Relaxed surfaces of Hf2AlSi2 (P4/mbm)

Miller indices refer to the conventional cell with roughly a = 6.5 Å, c = 3.9 Å. A slab's termination, or an adsorbate's site, needn't be the most stable one. Unless it was free, the lattice is the bulk crystal's, which may come from another functional.

A (001) slab (6 Al, 12 Hf and 12 Si atoms), relaxed in r2SCAN with the first 14 atoms held:
30
Lattice="6.6083 0 0 0 6.6083 0 0 0 24.509" pbc="T T F"
Hf 2.173 1.131 6.306
Hf 5.477 2.173 6.306
Hf 1.131 4.435 6.306
Hf 4.435 5.477 6.306
Al 0 0 8.174
Si 4.145 0.841 8.167
Si 0.841 2.464 8.167
Al 3.304 3.304 8.174
Si 5.768 4.145 8.167
Si 2.464 5.768 8.167
Hf 2.159 1.145 10.054
Hf 5.463 2.159 10.054
Hf 1.145 4.449 10.054
Hf 4.449 5.463 10.054
Al 0 0 11.911
Si 4.138 0.834 11.944
Si 0.834 2.47 11.944
Al 3.304 3.304 11.911
Si 5.774 4.138 11.944
Si 2.47 5.774 11.944
Hf 2.135 1.169 13.825
Hf 5.439 2.135 13.825
Hf 1.169 4.473 13.825
Hf 4.473 5.439 13.825
Al 0 0 15.627
Al 3.304 3.304 15.627
Si 4.126 0.822 15.896
Si 0.822 2.482 15.896
Si 5.786 4.126 15.896
Si 2.482 5.786 15.896

A (001) slab with H added as an adsorbate (6 Al, 1 H, 12 Hf and 12 Si atoms), relaxed in r2SCAN with the first 16 atoms held:
31
Lattice="6.6083 0 0 0 6.6083 0 0 0 24.509" pbc="T T F"
Si 4.127 0.822 6.099
Si 0.822 2.482 6.099
Si 5.786 4.127 6.099
Si 2.482 5.786 6.099
Al 0 0 6.369
Al 3.304 3.304 6.369
Hf 2.139 1.165 8.169
Hf 5.443 2.139 8.169
Hf 1.165 4.47 8.169
Hf 4.47 5.443 8.169
Al 0 0 10.054
Si 4.148 0.844 10.054
Si 0.844 2.46 10.054
Al 3.304 3.304 10.054
Si 5.765 4.148 10.054
Si 2.46 5.765 10.054
Hf 2.178 1.149 11.943
Hf 5.466 2.162 11.949
Hf 1.133 4.437 11.925
Hf 4.453 5.482 11.943
Al 0 0.008 13.81
Si 4.143 0.839 13.85
Si 0.845 2.468 13.815
Al 3.312 3.304 13.81
Si 5.772 4.149 13.815
Si 2.458 5.762 13.792
Hf 2.132 1.108 15.679
Hf 5.49 2.185 15.684
Hf 1.152 4.456 15.679
Hf 4.412 5.436 15.679
H 2.52 5.824 16.662

A (001) slab with H added as an adsorbate (6 Al, 1 H, 12 Hf and 12 Si atoms), relaxed in r2SCAN with the first 16 atoms held:
31
Lattice="6.6083 0 0 0 6.6083 0 0 0 24.509" pbc="T T F"
Si 4.127 0.822 6.099
Si 0.822 2.482 6.099
Si 5.786 4.127 6.099
Si 2.482 5.786 6.099
Al 0 0 6.369
Al 3.304 3.304 6.369
Hf 2.139 1.165 8.169
Hf 5.443 2.139 8.169
Hf 1.165 4.47 8.169
Hf 4.47 5.443 8.169
Al 0 0 10.054
Si 4.148 0.844 10.054
Si 0.844 2.46 10.054
Al 3.304 3.304 10.054
Si 5.765 4.148 10.054
Si 2.46 5.765 10.054
Hf 2.16 1.144 11.937
Hf 5.475 2.171 11.945
Hf 1.133 4.437 11.945
Hf 4.448 5.464 11.937
Al 0 0 13.842
Si 4.146 0.842 13.791
Al 3.304 3.304 13.842
Si 2.462 5.766 13.791
Si 0.847 2.457 13.853
Si 5.762 4.151 13.853
Hf 2.229 1.075 15.676
Hf 5.451 2.147 15.688
Hf 1.157 4.461 15.688
Hf 4.379 5.533 15.676
H 0 3.304 16.867

A (001) slab (6 Al, 12 Hf and 12 Si atoms), relaxed in r2SCAN with the first 16 atoms held:
30
Lattice="6.6083 0 0 0 6.6083 0 0 0 24.509" pbc="T T F"
Si 4.127 0.822 6.099
Si 0.822 2.482 6.099
Si 5.786 4.127 6.099
Si 2.482 5.786 6.099
Al 0 0 6.369
Al 3.304 3.304 6.369
Hf 2.139 1.165 8.169
Hf 5.443 2.139 8.169
Hf 1.165 4.47 8.169
Hf 4.47 5.443 8.169
Al 0 0 10.054
Si 4.148 0.844 10.054
Si 0.844 2.46 10.054
Al 3.304 3.304 10.054
Si 5.765 4.148 10.054
Si 2.46 5.765 10.054
Hf 2.168 1.137 11.941
Hf 5.471 2.167 11.94
Hf 1.136 4.44 11.94
Hf 4.441 5.472 11.941
Al 0 0 13.814
Si 4.147 0.843 13.827
Si 0.842 2.461 13.826
Al 3.304 3.304 13.814
Si 5.765 4.146 13.826
Si 2.462 5.766 13.827
Hf 2.171 1.133 15.685
Hf 5.476 2.172 15.686
Hf 1.132 4.436 15.687
Hf 4.437 5.475 15.685
